Relaxed crystal structures

BaPd2BiSb (P21/m), relaxed in r2SCAN+rVV10:
{"group": "P2_1/m", "cell": {"a": 4.81, "b": 4.785, "c": 10.872, "beta": 90.76}, "sites": [["Ba", "2e", 0.2462, 0.25, 0.2386], ["Pd", "2e", 0.2515, 0.25, 0.6379], ["Pd", "2e", 0.7843, 0.25, 0.0008], ["Bi", "2e", 0.749, 0.25, 0.5004], ["Sb", "2e", 0.2708, 0.25, 0.8831]]}

Ba2Pd2Ge (Fdd2), relaxed in r2SCAN+rVV10:
{"group": "Fdd2", "cell": {"a": 10.612, "b": 15.9, "c": 6.085}, "sites": [["Ba", "16b", 0.0823, 0.2011, 0], ["Pd", "16b", 0.0901, 0.1265, 0.4942], ["Ge", "8a", 0, 0, 0.2713]]}

BaPd2Zn3 (Cmcm), relaxed in r2SCAN+rVV10:
{"group": "Cmcm", "cell": {"a": 10.409, "b": 8.039, "c": 5.618}, "sites": [["Ba", "4c", 0, 0.1643, 0.25], ["Pd", "8e", 0.2997, 0, 0], ["Zn", "4c", 0, 0.5777, 0.25], ["Zn", "8g", 0.1934, 0.7742, 0.25]]}

BaPd2Zn3 (P6/mmm), relaxed in r2SCAN+rVV10:
{"group": "P6/mmm", "cell": {"a": 5.758, "c": 4.015}, "sites": [["Ba", "1a", 0, 0, 0], ["Pd", "2c", "1/3", "2/3", 0], ["Zn", "3g", 0.5, 0, 0.5]]}

Ba4Pd3Cu (Pmm2), relaxed in r2SCAN+rVV10:
{"group": "Pmm2", "cell": {"a": 4.431, "b": 4.633, "c": 11.776}, "sites": [["Ba", "1a", 0, 0, 0], ["Ba", "1b", 0, 0.5, 0.2831], ["Ba", "1c", 0.5, 0, 0.5029], ["Ba", "1d", 0.5, 0.5, 0.7723], ["Pd", "1a", 0, 0, 0.713], ["Pd", "1b", 0, 0.5, 0.5655], ["Pd", "1c", 0.5, 0, 0.1948], ["Cu", "1d", 0.5, 0.5, 0.0862]]}

BaPd2Zn2 (Fddd), relaxed in r2SCAN+rVV10:
{"group": "Fddd", "origin": 2, "cell": {"a": 5.79, "b": 10.666, "c": 14.013}, "sites": [["Ba", "8a", 0.125, 0.125, 0.125], ["Pd", "16g", 0.125, 0.125, 0.5103], ["Zn", "16f", 0.125, 0.4425, 0.125]]}

BaPd2Zn2 (I4/mmm), relaxed in r2SCAN+rVV10:
{"group": "I4/mmm", "cell": {"a": 4.39, "c": 10.786}, "sites": [["Ba", "2a", 0, 0, 0], ["Zn", "4d", 0, 0.5, 0.25], ["Pd", "4e", 0, 0, 0.3714]]}

BaPd2Cd3 (P6/mmm), relaxed in r2SCAN+rVV10:
{"group": "P6/mmm", "cell": {"a": 6.02, "c": 4.355}, "sites": [["Ba", "1a", 0, 0, 0], ["Pd", "2c", "1/3", "2/3", 0], ["Cd", "3g", 0.5, 0, 0.5]]}
